Relaxed structures from a DFT study of Mg on Zn's site next to W on In's site in InGaZnO4 (P2/m); Ga and Zn ordered in rows, on the In site with 6 O at 2.15 to 2.21 Å

They can include metastable forms, forms that only their symmetry keeps from distorting, and reference structures, such as a clean host or a free molecule. Many lattices were held, and may come from another functional. Learned potentials proposed many of the starting structures, and made any amorphous part.

A supercell with the defect (24 Ga, 23 In, 1 Mg, 96 O, 1 W and 23 Zn atoms, charge +3), relaxed in r2SCAN:
168
Lattice="-6.6269 -7.6318 8.5523 -6.6422 7.5823 -8.6074 -3.3892 -9.5682 -8.6349" pbc="T T T"
O -9.965 -1.974 -14.972
Ga -8.346 -2.927 -14.713
O -13.329 -5.804 -12.877
O -6.694 -5.798 -12.798
O -8.338 -2.915 -12.766
O -10.025 -5.802 -12.687
O -11.678 -2.966 -12.713
O -8.237 2.865 -12.63
In -8.498 0.85 -12.105
In -11.695 -4.857 -11.687
In -8.37 -4.858 -11.711
In -10.047 -2.005 -11.69
In -6.717 -2.031 -11.435
O -8.347 -0.862 -10.85
O -11.74 -6.779 -10.683
O -8.374 -6.745 -10.557
O -6.732 -4.001 -10.639
O -10.007 -3.882 -10.569
O -6.59 -1.889 -8.875
Zn -8.322 -0.957 -8.786
Zn -9.957 1.827 -8.768
Zn -11.685 -6.725 -8.722
Zn -5.03 -6.715 -8.655
Ga -13.375 -9.597 -8.618
Ga -6.721 -9.577 -8.58
Ga -8.365 -6.726 -8.628
Ga -9.998 -3.853 -8.642
Zn -6.693 -3.861 -8.646
Ga -11.667 -1.035 -8.613
Ga -8.32 4.707 -8.574
O -9.998 -1.968 -8.468
Ga -5.029 -0.988 -8.491
Ga -6.63 1.855 -8.459
O -6.689 3.717 -8.475
O -6.757 -7.686 -8.396
O -8.412 -4.847 -8.377
O -8.241 0.945 -8.35
O -13.465 -7.682 -8.324
O -9.971 -7.653 -8.302
O -11.617 -4.765 -8.332
O -4.98 -4.767 -8.278
O -13.385 -9.603 -6.45
O -6.733 -9.595 -6.467
O -11.632 -6.686 -6.454
O -11.669 -1.05 -6.507
O -5.128 -1.086 -6.48
O -8.321 4.676 -6.485
O -8.403 -6.733 -6.407
O -4.995 -6.655 -6.379
O -10.044 -3.862 -6.419
O -6.636 -3.754 -6.403
O -3.387 -3.849 -6.433
O -8.201 -0.993 -6.425
O -6.693 1.846 -6.425
O -9.993 -9.525 -6.276
Ga -11.629 -4.819 -6.256
O -13.235 -3.856 -6.298
O -9.891 1.854 -6.346
O -4.934 4.757 -6.295
Ga -8.352 -10.513 -6.195
Mg -13.315 -7.671 -6.212
Ga -3.4 -7.668 -6.162
Ga -10.018 -7.636 -6.215
Zn -5.037 -10.537 -6.084
Zn -6.687 -7.657 -6.079
Zn -8.338 -4.796 -6.078
Ga -5.008 -4.773 -6.145
Zn -9.954 -1.923 -6.084
Ga -8.292 0.894 -6.132
Zn -11.703 -10.519 -6.026
Zn -3.349 -1.932 -6.005
Zn -4.98 0.905 -6.011
Zn -6.639 3.788 -6.012
O -15.043 -6.811 -5.932
Ga -6.68 -1.949 -5.924
O -8.358 -10.51 -4.25
O -10.027 -13.367 -4.156
O -3.597 -7.763 -4.225
O -10.171 -7.523 -4.198
O -11.609 -5.037 -4.198
O -5.041 -4.773 -4.204
O -13.279 -1.937 -4.228
O -8.283 0.87 -4.201
O -6.698 -7.651 -4.096
O -12.999 -7.508 -4.15
O -8.322 -4.785 -4.064
O -9.932 -1.905 -4.092
O -6.671 -1.943 -4.076
O -11.607 0.908 -4.139
O -4.965 0.906 -4.053
O -11.7 -10.434 -3.997
O -3.333 -1.91 -4.038
In -8.353 -12.43 -3.202
In -9.946 1.856 -3.171
In -11.667 -12.473 -3.086
In -9.971 -9.592 -3.126
In -6.685 -9.576 -3.105
W -11.68 -6.692 -3.092
In -8.326 -6.704 -3.102
In -13.3 -3.802 -3.094
In -9.945 -3.814 -3.096
In -11.624 -0.975 -3.089
In -5.071 -6.707 -3.044
In -6.655 -3.851 -2.992
In -3.351 -3.829 -3.035
In -8.327 -0.972 -2.969
In -4.977 -0.973 -2.969
In -1.677 -0.953 -3.015
In -6.641 1.861 -3.043
In -3.321 1.882 -3.022
O -3.342 -5.791 -2.152
O -11.661 -14.395 -2.083
O -8.354 -14.334 -2.087
O -6.752 -11.502 -2.098
O -8.399 -8.61 -2.119
O -10.144 -5.847 -2.129
O -11.634 -2.957 -2.126
O -9.981 -11.49 -1.981
O -11.527 -8.283 -2.049
O -12.936 -5.853 -1.99
O -5.008 -2.907 -2.003
O -6.667 -0.03 -2.015
O -5.054 -8.635 -1.938
O -6.703 -5.754 -1.931
O -8.333 -2.904 -1.915
O -1.673 -2.866 -1.913
O -9.987 0.011 -1.927
O -3.323 -0.01 -1.889
Ga -8.362 -14.329 -0.241
Zn -6.699 -11.469 -0.136
Zn -8.339 -8.615 -0.114
Zn -9.968 -5.763 -0.066
Zn -11.62 -2.907 -0.1
Zn -13.262 -0.05 -0.076
Ga -10.005 -11.488 -0.036
Ga -6.672 -5.754 0.022
Ga -8.331 -2.881 0.034
Zn -4.989 -2.884 -0.025
Zn -6.662 -0.022 -0.046
O -10.059 -9.594 0.103
O -8.388 -12.517 0.245
O -5.038 -6.716 0.163
O -6.718 -3.863 0.216
O -8.37 -0.99 0.192
O -1.712 -0.985 0.218
O -9.879 -15.219 0.345
O -6.647 -9.552 0.299
O -11.651 -6.751 0.264
O -8.285 -6.688 0.257
O -9.929 -3.839 0.281
O -3.281 -3.833 0.302
O -11.562 -0.988 0.288
O -4.959 -0.93 0.351
O -6.696 -5.78 2.127
O -8.281 -8.584 2.228
O -9.904 -5.728 2.24
O -8.357 -2.87 2.158
O -4.914 -2.844 2.261
Ga -6.647 -9.54 2.43
Ga -8.3 -6.703 2.448
Ga -3.294 -3.835 2.42
Zn -8.316 -12.417 2.477
Zn -4.973 -6.69 2.485
Ga -9.943 -3.843 2.457
Zn -6.641 -3.827 2.497
O -8.31 -6.707 4.384
In -6.647 -5.743 5.453
O -6.643 -7.63 6.543
